Relaxed point defects in Cs2Ag2SnTe4 (C222)

Each is one defect in a periodic cell, named by the atoms that it adds and removes. Nearby atoms may have rearranged, and its site needn't be the most stable one. Unless it was free, the lattice is the bulk crystal's, which may come from another functional.

Te in place of one Ag atom (Ag11Cs12Sn6Te25, charge +3), relaxed in r2SCAN+rVV10:
54
Lattice="0 0 -13.4386 10.2022 -7.3576 -6.7193 -10.2022 -7.3576 -6.7193" pbc="T T T"
Te -1.797 -13.108 -25.325
Cs -1.678 -11.15 -21.895
Cs 5.086 -10.99 -21.925
Sn -0.032 -7.418 -20.197
Ag 3.355 -7.427 -20.181
Te -4.888 -6.13 -18.754
Te -8.636 -8.459 -18.74
Te -1.658 -8.994 -18.557
Te 5.213 -8.907 -18.577
Te -1.78 -13.213 -18.535
Cs 1.64 -10.859 -18.459
Te 1.579 -5.887 -18.55
Te -6.574 -7.451 -16.777
Ag -0.123 -7.358 -16.763
Ag 6.888 -7.384 -16.812
Cs -1.763 -11.025 -15.172
Cs 5.077 -10.827 -15.163
Te 1.874 -12.912 -15.147
Te 5.173 -5.885 -15.052
Cs 1.77 -3.835 -15.075
Te 1.541 -8.914 -15.013
Te -1.589 -5.638 -14.994
Te -8.681 -6.513 -14.907
Te -4.751 -8.484 -14.751
Ag -0.124 -14.343 -13.836
Ag 3.377 -7.416 -13.402
Sn 6.777 -7.422 -13.419
Sn -0.038 -7.321 -13.399
Sn -6.746 -7.388 -13.068
Ag -3.225 -6.771 -12.979
Te 5.154 -9.011 -11.809
Te -1.74 -8.856 -11.806
Te 1.655 -5.802 -11.783
Te -5.297 -5.389 -11.794
Cs 5.084 -3.72 -11.789
Cs 1.655 -11.035 -11.724
Cs -1.563 -3.506 -11.713
Ag 0.039 -7.404 -10.084
Ag 6.683 -7.351 -10.09
Ag -6.749 -7.233 -10.149
Te -5.178 -9.032 -8.529
Te 1.608 -9.022 -8.356
Te -1.617 -5.785 -8.374
Te 5.072 -5.79 -8.363
Cs 1.711 -3.67 -8.392
Te -1.759 -1.632 -8.292
Ag -3.213 -7.679 -7.085
Sn -6.771 -7.349 -7.051
Sn 6.783 -7.333 -6.786
Ag -0.149 -0.442 -6.25
Cs 5.058 -3.928 -5.011
Cs -1.691 -3.761 -4.972
Te 1.864 -1.787 -4.912
Te -1.756 -1.507 -1.681

Te in place of one Ag atom (Ag11Cs12Sn6Te25, charge +1), loosely relaxed in r2SCAN+rVV10:
54
Lattice="0 0 -13.4386 10.2022 -7.3576 -6.7193 -10.2022 -7.3576 -6.7193" pbc="T T T"
Te -1.796 -13.136 -25.366
Cs -1.698 -11.213 -21.805
Te 1.814 -13.016 -21.529
Te 5.204 -8.88 -18.664
Te -1.827 -8.813 -18.624
Te 1.527 -5.907 -18.586
Te -1.786 -13.188 -18.445
Cs 1.633 -10.782 -18.405
Te -6.074 -7.939 -17.037
Ag 6.901 -7.429 -16.857
Ag -0.15 -7.406 -16.78
Cs -1.795 -11.014 -15.184
Cs 5.082 -10.705 -15.235
Cs 1.803 -3.884 -15.186
Te 1.89 -13.033 -15.14
Cs -5.085 -3.704 -15.081
Te 1.48 -8.971 -14.99
Te 5.168 -6.035 -15.024
Te -1.613 -5.697 -14.973
Te -4.972 -8.725 -14.633
Ag 0.002 -14.525 -13.657
Ag 3.336 -7.509 -13.355
Sn -0.082 -7.371 -13.378
Sn 6.85 -7.436 -13.338
Ag -10.108 -7.317 -13.271
Sn -6.886 -7.205 -13.165
Ag -3.265 -6.955 -13.021
Te 1.785 -1.489 -12.119
Cs 5.084 -3.937 -11.881
Te 5.186 -9.066 -11.807
Te -1.711 -8.953 -11.776
Te 1.609 -5.836 -11.809
Cs 1.59 -11.095 -11.707
Cs -1.63 -3.546 -11.72
Te -5.224 -5.586 -11.627
Ag -6.757 -7.472 -10.114
Ag -0.058 -7.372 -10.05
Ag 6.744 -7.426 -10.04
Te -5.044 -9.053 -8.445
Te 5.077 -5.774 -8.394
Te -1.652 -5.662 -8.388
Cs 1.699 -3.67 -8.413
Te 1.534 -8.998 -8.346
Te -1.671 -1.493 -8.281
Sn -6.678 -7.365 -7.008
Ag -3.514 -7.191 -6.909
Sn -0.121 -7.371 -6.825
Ag 3.326 -7.39 -6.807
Sn 6.795 -7.328 -6.84
Te -5.211 -5.625 -5.221
Te 1.802 -1.727 -5.06
Cs 5.009 -3.973 -4.952
Cs -1.643 -3.682 -5.01
Te -1.73 -1.58 -1.625

Te in place of one Ag atom (Ag11Cs12Sn6Te25, charge +2, atomic moments summing to 0.7 μB), loosely relaxed in r2SCAN+rVV10:
54
Lattice="0 0 -13.4386 10.2022 -7.3576 -6.7193 -10.2022 -7.3576 -6.7193" pbc="T T T"
Te -1.789 -13.207 -25.37
Cs 5.016 -11.093 -21.852
Cs -1.684 -11.183 -21.819
Te 1.734 -13.232 -21.583
Te 5.179 -8.884 -18.644
Te -1.794 -8.795 -18.61
Te 1.537 -5.875 -18.583
Te -1.835 -13.154 -18.454
Cs 1.606 -10.877 -18.482
Te -6.002 -7.946 -17.034
Ag -0.13 -7.37 -16.779
Ag 6.887 -7.433 -16.847
Cs -1.755 -11.045 -15.175
Cs 5.072 -10.771 -15.237
Te 1.83 -13.045 -15.13
Te 5.159 -6.015 -15.05
Cs 1.773 -3.842 -15.142
Te 1.514 -8.926 -14.998
Te -1.658 -5.742 -14.962
Te -4.893 -8.758 -14.655
Ag -0.028 -14.605 -13.703
Sn -0.084 -7.377 -13.351
Sn 6.821 -7.425 -13.352
Ag 3.343 -7.469 -13.338
Sn -6.836 -7.232 -13.186
Ag -10.166 -7.363 -13.129
Ag -3.241 -6.958 -12.917
Te 1.779 -1.475 -12.054
Cs 5.029 -3.914 -11.885
Te 5.161 -9.028 -11.785
Te 1.61 -5.829 -11.782
Cs 1.623 -11.128 -11.681
Te -1.714 -8.984 -11.738
Te -5.215 -5.529 -11.666
Cs -1.596 -3.516 -11.72
Ag -6.743 -7.356 -10.118
Ag -0.027 -7.409 -10.073
Ag 6.699 -7.365 -10.046
Te -5.053 -8.971 -8.454
Te 1.581 -8.995 -8.353
Te -1.598 -5.656 -8.445
Te 5.052 -5.745 -8.383
Cs 1.714 -3.569 -8.426
Te -1.689 -1.512 -8.277
Sn -6.722 -7.352 -6.981
Ag -3.403 -7.199 -6.955
Sn 6.761 -7.348 -6.868
Sn -0.091 -7.361 -6.832
Ag 3.321 -7.374 -6.795
Te -5.147 -5.647 -5.257
Cs -1.659 -3.707 -5.03
Te 1.828 -1.695 -5.008
Cs 5.043 -3.931 -4.939
Te -1.765 -1.592 -1.686

Cs in place of one Te atom (Ag12Cs13Sn6Te23, charge +1), relaxed in r2SCAN+rVV10:
54
Lattice="0 0 -13.4386 10.2022 -7.3576 -6.7193 -10.2022 -7.3576 -6.7193" pbc="T T T"
Te -1.961 -13.229 -25.359
Cs -1.829 -11.146 -21.798
Te 1.789 -12.764 -21.745
Ag -0.004 -14.484 -20.198
Sn -6.767 -7.432 -20.201
Ag -3.184 -7.489 -20.115
Sn 0.127 -7.49 -20.065
Ag 3.605 -6.734 -19.4
Te 4.999 -9.051 -18.834
Te -5.158 -5.831 -18.654
Te -1.906 -13.173 -18.473
Cs -5.16 -10.948 -18.428
Te -1.684 -9.107 -18.413
Te 1.499 -5.462 -18.374
Cs 1.65 -11.141 -18.335
Ag 0 -7.382 -17.035
Ag 6.558 -7.442 -16.913
Ag -6.893 -7.143 -16.78
Cs -4.722 -4.213 -15.196
Te 1.725 -13.363 -15.135
Cs -1.798 -11 -15.085
Te 1.639 -9.05 -15.136
Te -5.163 -8.682 -15.069
Te 5.021 -5.914 -15.038
Cs 1.741 -3.611 -14.995
Te -1.418 -5.88 -14.936
Sn -6.841 -7.197 -13.451
Ag -0.105 -0.093 -13.465
Ag 3.322 -7.551 -13.395
Sn 0.181 -7.483 -13.4
Sn 6.722 -7.358 -13.41
Ag -3.238 -7.413 -13.304
Cs 1.589 -11.439 -12.001
Te 5.178 -9.09 -11.841
Te 1.733 -1.459 -11.757
Cs -5.063 -10.804 -11.741
Te -1.419 -9.061 -11.722
Te -5.086 -5.877 -11.745
Te 1.675 -5.871 -11.67
Cs -1.712 -3.55 -11.695
Ag -0.638 -6.871 -10.238
Ag -6.739 -7.537 -10.101
Ag 6.674 -7.423 -10.017
Cs 2.693 -8.628 -9.187
Cs -5.09 -3.703 -8.474
Cs 1.63 -3.57 -8.403
Te -1.789 -1.368 -8.39
Te -5.088 -8.988 -8.306
Te 5.014 -5.714 -8.333
Te -1.635 -5.638 -8.097
Sn 6.695 -7.416 -6.883
Te 1.728 -1.479 -5.238
Cs -1.688 -3.559 -5.039
Te -1.828 -1.687 -1.653

Ag in place of one Te atom (Ag13Cs12Sn6Te23, charge +1), loosely relaxed in r2SCAN+rVV10:
54
Lattice="0 0 -13.4386 10.2022 -7.3576 -6.7193 -10.2022 -7.3576 -6.7193" pbc="T T T"
Cs -1.739 -11.265 -21.897
Te 1.792 -13.011 -21.707
Ag -3.224 -7.48 -20.247
Sn -6.8 -7.445 -20.193
Ag -0.1 -14.522 -20.109
Ag 3.327 -7.196 -19.826
Te -1.239 -8.968 -18.878
Te 5.037 -9.033 -18.64
Te -1.931 -13.081 -18.451
Te -5.099 -6.027 -18.545
Te 1.534 -5.59 -18.513
Cs 1.753 -11.184 -18.376
Cs -5.04 -10.783 -18.44
Ag 0.107 -7.423 -16.886
Ag 6.612 -7.299 -16.873
Ag -6.883 -7.36 -16.75
Cs -1.81 -10.872 -15.231
Te 1.664 -9.025 -15.059
Cs -4.91 -4.004 -15.13
Te 1.736 -13.195 -14.989
Te -5.207 -8.889 -14.962
Te 8.313 -8.707 -15.042
Te 5.058 -5.79 -14.968
Cs 1.702 -3.702 -15.037
Te -1.449 -5.959 -14.875
Ag 3.504 -7.599 -13.441
Sn -6.818 -7.298 -13.361
Ag -3.292 -7.502 -13.297
Sn 0.159 -7.53 -13.293
Sn 6.637 -7.359 -13.3
Te -2.058 -13.137 -12.074
Te 5.139 -9.205 -11.774
Te -5.068 -5.882 -11.754
Te 1.685 -1.545 -11.825
Cs 1.732 -11.233 -11.74
Te -1.493 -9.113 -11.697
Cs -1.685 -3.631 -11.709
Te 1.83 -5.987 -11.601
Ag 6.758 -7.529 -10.152
Ag -0.299 -7.22 -10.06
Ag -6.796 -7.372 -10.015
Ag 2.402 -7.217 -9.091
Te 4.896 -5.944 -8.508
Te -5.133 -8.974 -8.363
Cs -5.078 -3.771 -8.41
Cs 1.552 -3.405 -8.366
Te -1.624 -5.632 -8.264
Sn 0.393 -7.333 -7.075
Sn 6.62 -7.492 -6.872
Ag 10.077 -7.386 -6.745
Te 1.656 -1.41 -5.074
Cs -1.719 -3.746 -5.015
Cs 4.961 -3.654 -5.029
Te -1.829 -1.684 -1.639

Ag in place of one Te atom (Ag13Cs12Sn6Te23, charge -1), relaxed in r2SCAN+rVV10:
54
Lattice="0 0 -13.4386 10.2022 -7.3576 -6.7193 -10.2022 -7.3576 -6.7193" pbc="T T T"
Cs -1.77 -11.394 -21.917
Te 1.811 -12.991 -21.671
Sn -6.702 -7.427 -20.184
Te -1.105 -8.978 -19.044
Te 4.998 -8.94 -18.694
Te -5 -5.959 -18.568
Cs -5.078 -10.977 -18.481
Te -1.885 -13.073 -18.416
Cs 1.75 -11.27 -18.288
Ag 0.134 -7.505 -16.955
Ag 6.696 -7.372 -16.723
Ag -6.809 -7.255 -16.744
Cs -1.726 -10.827 -15.253
Cs -4.862 -4.064 -15.071
Cs 1.701 -3.705 -15.109
Te 1.821 -13.195 -15.009
Cs 5.181 -10.905 -15.034
Te 1.754 -8.957 -15.043
Te -1.48 -6.065 -14.976
Te 5.059 -5.84 -15.015
Te -5.194 -8.841 -14.947
Ag 9.873 -7.237 -13.47
Sn 6.745 -7.641 -13.397
Sn 0.234 -7.457 -13.315
Ag 3.653 -7.515 -13.263
Sn -6.825 -7.276 -13.34
Ag -3.266 -7.511 -13.244
Te -2.046 -13.122 -12.082
Cs -1.751 -3.649 -11.809
Te 1.717 -1.404 -11.798
Cs 1.677 -11.395 -11.733
Te -1.393 -9.063 -11.698
Te -5.051 -5.931 -11.668
Te 1.689 -5.679 -11.701
Te 4.393 -8.979 -11.014
Ag 6.642 -7.489 -10.32
Ag -0.127 -7.161 -10.077
Ag -6.785 -7.494 -9.987
Ag 2.688 -7.367 -9.346
Te -1.461 -1.43 -8.763
Te 4.951 -5.663 -8.378
Cs 1.63 -3.467 -8.394
Te -5.093 -9.048 -8.327
Te -1.65 -5.629 -8.347
Sn 0.497 -7.29 -7.251
Sn 6.604 -7.413 -6.924
Ag -3.165 -7.478 -6.843
Ag 10.089 -7.34 -6.779
Ag 3.321 -7.069 -6.493
Cs -1.825 -3.542 -5.162
Te 1.451 -5.558 -5.119
Te 1.635 -1.4 -5.101
Cs 4.926 -3.665 -4.953
Te -1.842 -1.598 -1.699

Ag in place of one Te atom (Ag13Cs12Sn6Te23, charge -2, atomic moments summing to 0.6 μB), relaxed in r2SCAN+rVV10:
54
Lattice="0 0 -13.4386 10.2022 -7.3576 -6.7193 -10.2022 -7.3576 -6.7193" pbc="T T T"
Cs -1.748 -11.421 -21.91
Te 1.842 -12.967 -21.663
Ag -3.162 -7.51 -20.288
Sn -6.72 -7.411 -20.168
Te -1.115 -8.99 -19.035
Te 5.012 -8.942 -18.673
Te -4.978 -6.017 -18.529
Te -1.897 -13.098 -18.413
Cs -5.064 -10.9 -18.424
Cs 1.802 -11.256 -18.261
Ag 0.137 -7.506 -16.923
Ag 6.668 -7.353 -16.742
Ag -6.807 -7.268 -16.706
Cs -1.696 -10.726 -15.285
Te 1.845 -8.972 -15.152
Te -1.618 -6.066 -15.127
Cs 1.646 -3.768 -15.065
Te 1.86 -13.128 -14.998
Cs 5.214 -10.924 -14.985
Te 5.089 -5.818 -14.972
Cs -4.831 -4.056 -15.042
Te -5.201 -8.858 -14.932
Ag -0.109 -14.597 -13.528
Ag 9.874 -7.235 -13.493
Sn 6.732 -7.637 -13.398
Sn 0.186 -7.476 -13.354
Sn -6.798 -7.26 -13.337
Ag -3.164 -7.561 -13.246
Ag 3.539 -7.467 -13.232
Te -2.039 -13.055 -12.093
Cs -1.724 -3.729 -11.847
Te 1.678 -1.335 -11.772
Cs 1.645 -11.359 -11.728
Te -5.002 -5.968 -11.66
Te -1.531 -9.187 -11.614
Te 1.764 -5.631 -11.583
Te 4.409 -8.997 -11.038
Ag 6.644 -7.515 -10.297
Ag -0.144 -7.235 -10.211
Ag -6.783 -7.449 -9.973
Ag 2.678 -7.398 -9.364
Te -1.442 -1.393 -8.827
Te -1.665 -5.684 -8.4
Te 4.975 -5.721 -8.366
Cs 1.607 -3.471 -8.385
Te -5.126 -9.043 -8.321
Sn 0.475 -7.319 -7.295
Sn 6.654 -7.426 -6.891
Ag 3.298 -7.104 -6.493
Te 1.413 -5.563 -5.156
Cs -1.883 -3.549 -5.164
Te 1.633 -1.347 -5.097
Cs 4.937 -3.603 -4.934
Te -1.782 -1.586 -1.704

Ag in place of one Sn atom (Ag13Cs12Sn5Te24, charge -3), relaxed in r2SCAN+rVV10:
54
Lattice="0 0 -13.4386 10.2022 -7.3576 -6.7193 -10.2022 -7.3576 -6.7193" pbc="T T T"
Te -1.741 -13.012 -25.298
Cs -1.759 -10.94 -21.843
Te 1.814 -13.121 -21.745
Ag 0.002 -14.693 -20.154
Sn -6.968 -7.373 -20.164
Ag -3.464 -7.374 -20.153
Sn -0.008 -7.362 -20.151
Ag 3.446 -7.38 -20.144
Sn 6.941 -7.36 -20.138
Te -1.831 -13.135 -18.578
Te 5.279 -8.965 -18.599
Te -5.294 -5.789 -18.61
Cs 1.733 -10.963 -18.512
Te -1.639 -8.89 -18.542
Te 1.628 -5.842 -18.537
Ag 6.849 -7.271 -16.862
Ag -6.868 -7.422 -16.843
Ag -0.007 -7.354 -16.436
Cs 5.078 -10.956 -15.164
Te 1.744 -9.098 -15.239
Te -1.762 -5.64 -15.205
Cs -5.031 -3.732 -15.153
Cs -1.706 -10.794 -15.097
Te -5.156 -8.897 -15.073
Te 5.117 -5.847 -15.068
Cs 1.665 -3.922 -15.073
Te 1.758 -12.962 -14.993
Ag -0.001 -7.375 -13.454
Sn 6.741 -7.364 -13.452
Ag 0.018 -14.631 -13.445
Sn -6.75 -7.357 -13.445
Ag -3.012 -7.356 -13.45
Ag 2.99 -7.413 -13.446
Cs 1.695 -10.765 -11.785
Te 5.157 -8.921 -11.832
Te -5.139 -5.835 -11.819
Cs -1.669 -3.954 -11.8
Te 1.66 -1.626 -11.82
Cs -5.053 -10.936 -11.731
Te -1.746 -9.068 -11.701
Te 1.769 -5.666 -11.704
Cs 5.023 -3.727 -11.735
Ag 0.012 -7.363 -10.436
Ag 6.848 -7.438 -10.051
Ag -6.859 -7.247 -10.007
Cs 1.727 -3.778 -8.399
Te -5.286 -8.949 -8.284
Te 1.617 -8.877 -8.342
Te -1.64 -5.844 -8.331
Te 5.269 -5.801 -8.272
Te -1.786 -1.536 -8.343
Cs -1.732 -3.762 -5.054
Te 1.798 -1.535 -5.1
Te -1.684 -1.606 -1.595

Ag in place of one Sn atom (Ag13Cs12Sn5Te24, charge -2, atomic moments summing to 0.7 μB), relaxed in r2SCAN+rVV10:
54
Lattice="0 0 -13.4386 10.2022 -7.3576 -6.7193 -10.2022 -7.3576 -6.7193" pbc="T T T"
Te -1.739 -12.999 -25.293
Te 1.818 -13.119 -21.753
Cs -1.755 -10.938 -21.84
Ag -0.001 -14.679 -20.161
Ag -3.474 -7.381 -20.153
Sn -0.007 -7.364 -20.141
Ag 3.452 -7.389 -20.137
Sn 6.928 -7.35 -20.142
Te -1.829 -13.117 -18.585
Te 5.295 -8.968 -18.602
Te -5.298 -5.798 -18.608
Cs 1.737 -10.952 -18.492
Te -1.646 -8.88 -18.527
Te 1.642 -5.859 -18.52
Ag 6.844 -7.272 -16.866
Ag -6.866 -7.433 -16.837
Ag -0.016 -7.372 -16.508
Cs 5.083 -10.961 -15.162
Te 1.748 -9.045 -15.181
Te -1.752 -5.682 -15.165
Cs -5.024 -3.732 -15.157
Cs -1.695 -10.822 -15.118
Te -5.149 -8.893 -15.069
Te 5.117 -5.849 -15.071
Cs 1.646 -3.901 -15.098
Te 1.727 -12.974 -15.01
Ag -3.111 -7.394 -13.462
Ag -0.006 -7.394 -13.471
Ag 3.111 -7.355 -13.456
Sn 6.765 -7.365 -13.457
Ag 0.023 -14.622 -13.423
Sn -6.763 -7.355 -13.444
Cs 1.72 -10.781 -11.77
Te 5.172 -8.92 -11.836
Te -5.14 -5.841 -11.815
Cs -1.686 -3.925 -11.795
Te 1.669 -1.637 -11.831
Cs -5.069 -10.931 -11.736
Te -1.697 -9.032 -11.734
Te 1.701 -5.727 -11.738
Cs 5.019 -3.738 -11.743
Ag 0 -7.366 -10.323
Ag 6.852 -7.425 -10.065
Ag -6.86 -7.243 -10.01
Cs 1.723 -3.775 -8.391
Te -1.772 -1.535 -8.357
Te -5.299 -8.949 -8.286
Te 1.62 -8.881 -8.334
Te -1.647 -5.858 -8.336
Te 5.255 -5.812 -8.283
Sn -6.96 -7.363 -6.733
Te 1.783 -1.526 -5.096
Cs -1.729 -3.772 -5.048
Te -1.669 -1.578 -1.597

Sn in place of one Te atom (Ag12Cs12Sn7Te23, charge -2), loosely relaxed in r2SCAN+rVV10:
54
Lattice="0 0 -13.4386 10.2022 -7.3576 -6.7193 -10.2022 -7.3576 -6.7193" pbc="T T T"
Cs -1.915 -10.983 -21.919
Te 1.596 -12.307 -21.8
Sn 6.675 -7.392 -20.174
Ag 3.279 -7.933 -20.11
Sn -6.824 -7.343 -20.123
Ag 0.228 -14.302 -20.048
Te -1.456 -8.869 -18.694
Te 1.781 -5.875 -18.656
Te -1.854 -12.92 -18.568
Te -5.166 -5.794 -18.566
Te 5.313 -9.099 -18.476
Cs 1.812 -11.007 -18.268
Ag 0.099 -7.283 -16.889
Ag 6.835 -7.342 -16.818
Ag -6.878 -6.966 -16.466
Cs -1.854 -10.889 -15.254
Te -5.161 -8.92 -15.263
Te 1.815 -13.198 -15.093
Cs -4.81 -3.884 -15.061
Cs 1.631 -3.652 -15.083
Te 1.605 -8.903 -15.011
Te -1.582 -5.872 -14.994
Te 5.151 -5.876 -14.981
Ag -0.089 -14.577 -13.427
Ag -3.685 -7.413 -13.431
Sn -0.009 -7.403 -13.353
Sn -6.954 -7.228 -13.42
Ag 3.426 -7.437 -13.321
Sn 6.858 -7.35 -13.344
Te -2.006 -12.986 -11.974
Cs 1.576 -11.199 -12.022
Te -1.708 -8.98 -11.887
Te 5.277 -9.043 -11.817
Te 1.629 -5.952 -11.65
Cs -1.609 -3.766 -11.683
Cs 4.986 -3.627 -11.739
Te -5.046 -5.743 -11.64
Te 1.668 -1.256 -11.622
Ag -6.818 -7.475 -10.339
Ag 6.771 -7.222 -10.128
Ag 0.062 -7.863 -9.913
Sn 2.153 -9.29 -8.786
Te -1.504 -5.877 -8.395
Cs -4.919 -3.714 -8.353
Te -5.261 -8.935 -8.3
Te 4.92 -5.96 -8.332
Cs 1.661 -3.548 -8.318
Te -1.546 -1.265 -8.302
Sn 0.376 -7.656 -7.033
Ag -3.324 -7.346 -6.795
Cs -1.611 -3.961 -5.082
Cs 4.894 -3.533 -5.146
Te 1.402 -1.583 -4.929
Te -1.78 -1.45 -1.652

Sn in place of one Te atom (Ag12Cs12Sn7Te23, charge -1, atomic moments summing to 0.6 μB), loosely relaxed in r2SCAN+rVV10:
54
Lattice="0 0 -13.4386 10.2022 -7.3576 -6.7193 -10.2022 -7.3576 -6.7193" pbc="T T T"
Cs -1.959 -10.963 -21.917
Te 1.585 -12.287 -21.841
Ag 0.264 -14.313 -20.103
Ag 3.285 -7.836 -20.125
Sn -6.841 -7.359 -20.13
Te -1.515 -8.875 -18.654
Te -1.789 -12.975 -18.554
Te 1.721 -5.851 -18.635
Te 5.303 -9.026 -18.485
Te -5.196 -5.828 -18.549
Cs 1.823 -10.911 -18.276
Ag 0.077 -7.304 -16.886
Ag 6.86 -7.333 -16.799
Ag -6.961 -6.927 -16.483
Cs -1.854 -10.902 -15.237
Te 1.797 -13.259 -15.148
Te -5.313 -8.829 -15.118
Cs -4.86 -3.878 -15.064
Te 1.622 -8.889 -15.034
Te -1.564 -5.853 -14.994
Te 5.146 -5.886 -14.975
Cs 1.679 -3.729 -14.982
Ag -0.064 -14.654 -13.442
Ag -3.543 -7.402 -13.43
Sn 6.879 -7.346 -13.366
Sn -7.003 -7.211 -13.403
Ag 3.423 -7.458 -13.313
Sn 0.021 -7.394 -13.349
Te -1.931 -13.051 -11.963
Cs 1.577 -11.171 -11.967
Te -1.695 -8.972 -11.87
Te 5.275 -9.019 -11.809
Te -5.14 -5.8 -11.727
Cs -1.567 -3.633 -11.713
Cs 5.009 -3.629 -11.722
Te 1.652 -5.947 -11.637
Te 1.687 -1.325 -11.631
Ag -6.805 -7.546 -10.284
Ag 6.818 -7.252 -10.135
Ag 0.021 -7.824 -9.888
Sn 2.114 -9.228 -8.756
Te 4.973 -5.913 -8.383
Te -1.557 -5.847 -8.381
Cs -4.954 -3.669 -8.414
Cs 1.658 -3.659 -8.363
Te -5.261 -8.964 -8.296
Te -1.525 -1.286 -8.317
Sn 0.289 -7.611 -6.991
Ag -3.345 -7.363 -6.8
Sn 6.708 -7.381 -6.786
Cs -1.625 -3.888 -5.081
Cs 4.942 -3.632 -5.074
Te 1.536 -1.638 -5.072
Te -1.768 -1.518 -1.657

Sn in place of one Cs atom (Ag12Cs11Sn7Te24, charge +1), relaxed in r2SCAN+rVV10:
54
Lattice="0 0 -13.4386 10.2022 -7.3576 -6.7193 -10.2022 -7.3576 -6.7193" pbc="T T T"
Te -1.849 -13.101 -25.338
Cs -1.67 -11.136 -21.877
Cs 5.102 -10.996 -21.869
Te 1.866 -13.046 -21.687
Ag 3.345 -7.467 -20.179
Sn -0.048 -7.388 -20.162
Ag 0.067 -14.631 -20.131
Sn -7.048 -7.38 -19.981
Te -1.784 -13.125 -18.562
Te 5.183 -8.974 -18.583
Te -1.869 -8.743 -18.571
Cs 1.698 -10.994 -18.472
Te 1.612 -5.934 -18.455
Ag -6.861 -7.166 -16.917
Ag -0.169 -7.378 -16.787
Ag 6.786 -7.351 -16.835
Cs -1.868 -11.065 -15.294
Te -5.194 -8.818 -15.179
Cs 1.694 -3.689 -15.061
Te 1.63 -13.06 -15.027
Te 1.787 -9.061 -14.963
Te 5.144 -5.824 -15.022
Te -1.468 -5.915 -14.812
Ag -3.212 -7.736 -13.399
Sn 6.834 -7.367 -13.444
Sn -6.761 -7.343 -13.43
Ag 3.404 -7.33 -13.31
Ag 0.021 -0.02 -13.321
Sn 0.237 -7.38 -13.236
Sn 1.717 -11.109 -12.835
Te -1.274 -9.324 -11.957
Te 5.241 -8.988 -11.864
Te -4.949 -5.97 -11.848
Cs -1.679 -3.653 -11.719
Cs 5.093 -3.709 -11.715
Te 1.766 -5.716 -11.648
Te 1.631 -1.629 -11.623
Ag 0.016 -7.462 -10.182
Ag 6.82 -7.383 -10.092
Ag -6.639 -7.317 -10.057
Cs -4.921 -3.634 -8.624
Te 5.088 -5.869 -8.352
Te -1.621 -5.842 -8.403
Te -1.683 -1.471 -8.353
Te 1.524 -9.002 -8.31
Cs 1.695 -3.683 -8.234
Te -5.322 -8.833 -8.106
Sn 6.759 -7.366 -6.742
Ag -3.603 -7.017 -6.716
Te -5.624 -5.306 -5.34
Cs -1.629 -3.669 -5.019
Cs 5.059 -3.654 -5.046
Te 1.806 -1.465 -4.993
Te -1.726 -1.545 -1.581

Sn in place of one Ag atom (Ag11Cs12Sn7Te24, charge +3), loosely relaxed in r2SCAN+rVV10:
54
Lattice="0 0 -13.4386 10.2022 -7.3576 -6.7193 -10.2022 -7.3576 -6.7193" pbc="T T T"
Sn -0.007 -14.691 -26.84
Te -1.809 -13.228 -25.302
Te 1.658 -13.094 -21.883
Cs -1.673 -10.937 -21.809
Te -5.174 -9.087 -21.634
Ag 0.012 -14.7 -20.189
Sn -0.005 -7.357 -20.156
Sn 6.531 -7.372 -20.16
Sn -6.551 -7.377 -20.028
Te 5.17 -9.172 -18.648
Te -1.726 -8.832 -18.571
Te 1.702 -5.858 -18.58
Te -1.651 -13.109 -18.487
Cs 1.626 -10.939 -18.49
Ag -6.905 -7.144 -17.045
Ag 6.831 -7.682 -16.883
Ag 0.016 -7.366 -16.838
Te -5.357 -8.748 -15.257
Cs -1.794 -10.695 -15.203
Cs 1.86 -4.012 -15.202
Cs 5.083 -10.803 -15.117
Te 5.374 -5.98 -15.133
Te -1.645 -5.809 -15.059
Cs -5.145 -3.889 -15.093
Te 1.822 -13.289 -14.955
Te 1.674 -8.857 -15.034
Sn -7.028 -7.367 -13.503
Ag -3.534 -7.323 -13.52
Ag 3.537 -7.377 -13.384
Sn 7.033 -7.393 -13.41
Sn 0.007 -7.328 -13.446
Te 1.649 -1.598 -11.896
Cs -5.067 -10.761 -11.808
Te -1.696 -8.81 -11.85
Te -5.389 -5.96 -11.751
Te 1.686 -5.858 -11.81
Cs 5.142 -3.904 -11.783
Cs 1.74 -10.688 -11.693
Te 5.374 -8.811 -11.67
Cs -1.823 -4.031 -11.685
Ag -6.83 -7.695 -10.018
Ag -0.022 -7.346 -10.024
Ag 6.9 -7.148 -9.924
Cs 1.656 -3.78 -8.399
Te -1.671 -1.667 -8.354
Te 1.661 -8.894 -8.303
Te -1.659 -5.793 -8.281
Te 5.194 -5.568 -8.255
Ag 3.486 -7.369 -6.75
Ag -3.505 -7.235 -6.691
Te -5.219 -5.449 -5.184
Te 1.689 -1.666 -5.128
Cs -1.597 -3.766 -5.016
Te -1.725 -1.521 -1.483
